Relaxed surfaces of Hf2Ti2AsC3 (P63/mmc)

Miller indices refer to the conventional cell with roughly a = 3.2 Å, c = 22.1 Å. A slab's termination, or an adsorbate's site, needn't be the most stable one. Unless it was free, the lattice is the bulk crystal's, which may come from another functional.

A (0001) slab with As2 beyond the crystal's formula (6 As, 12 C, 8 Hf and 8 Ti atoms), relaxed in r2SCAN:
34
Lattice="3.2625 0 0 0 5.6509 0 0 0 37.4096" pbc="T T F"
As 3.26 2.434 7.247
As 1.628 4.379 7.247
Ti 3.26 5.605 9.298
Ti 1.628 2.807 9.363
C 1.629 0.905 10.332
C 3.26 3.782 10.388
Hf 3.26 1.867 11.803
Hf 1.629 4.7 11.799
C 1.629 2.81 13.103
C 3.26 5.642 13.106
Hf 1.629 0.93 14.414
Hf 3.26 3.756 14.412
C 3.261 1.871 15.837
C 1.63 4.697 15.837
Ti 1.63 2.813 16.895
Ti 3.261 5.639 16.895
As 1.631 0.93 18.705
As 0 3.754 18.705
Ti 1.632 2.813 20.514
Ti 0.001 5.639 20.514
C 0.002 1.871 21.572
C 1.633 4.697 21.573
Hf 1.633 0.93 22.996
Hf 0.002 3.756 22.998
C 1.634 2.81 24.306
C 0.002 5.642 24.303
Hf 0.003 1.867 25.607
Hf 1.634 4.7 25.61
C 0.003 3.782 27.022
C 1.634 0.905 27.077
Ti 1.634 2.807 28.047
Ti 0.003 5.605 28.111
As 0.003 2.434 30.162
As 1.634 4.379 30.162

A (0001) slab (4 As, 12 C, 8 Hf and 8 Ti atoms), relaxed in r2SCAN:
32
Lattice="3.2625 0 0 0 5.6509 0 0 0 37.4096" pbc="T T F"
As 1.631 4.525 7.463
Ti 0 5.592 9.314
Ti 1.631 2.92 9.373
C 1.631 0.947 10.306
C 0 3.78 10.392
Hf 0 1.886 11.791
Hf 1.631 4.729 11.826
C 0 0.015 13.109
C 1.631 2.835 13.1
Hf 1.631 0.956 14.413
Hf 0 3.777 14.415
C 0 1.895 15.84
C 1.631 4.721 15.836
Ti 0 0.013 16.895
Ti 1.631 2.837 16.895
As 1.631 0.953 18.705
As 0 3.778 18.705
Ti 0 0.011 20.515
Ti 1.631 2.839 20.515
C 0 1.895 21.574
C 1.631 4.721 21.569
Hf 1.631 0.952 22.994
Hf 0 3.781 22.996
C 0 0.01 24.31
C 1.631 2.841 24.3
Hf 0 1.903 25.584
Hf 1.631 4.711 25.618
C 1.631 0.955 27.018
C 0 3.772 27.103
Ti 0 0.095 28.037
Ti 1.631 2.767 28.095
As 0 1.7 29.946

A (0001) slab with CHf2 beyond the crystal's formula (2 As, 7 C, 6 Hf and 4 Ti atoms), relaxed in r2SCAN:
19
Lattice="3.2625 0 0 -1.6313 2.8254 0 0 0 40.0257" pbc="T T F"
Hf 1.631 0.942 7.585
C 0 0 8.75
Hf 0 1.884 10.158
C 1.631 0.942 11.536
Ti 0 0 12.591
As 0 1.884 14.413
Ti 0 0 16.218
C 1.631 0.942 17.282
Hf 0 1.884 18.703
C 0 0 20.013
Hf 1.631 0.942 21.323
C 0 1.884 22.744
Ti 0 0 23.808
As 1.631 0.942 25.612
Ti 0 0 27.435
C 0 1.884 28.489
Hf 1.631 0.942 29.868
C 0 0 31.276
Hf 0 1.884 32.44
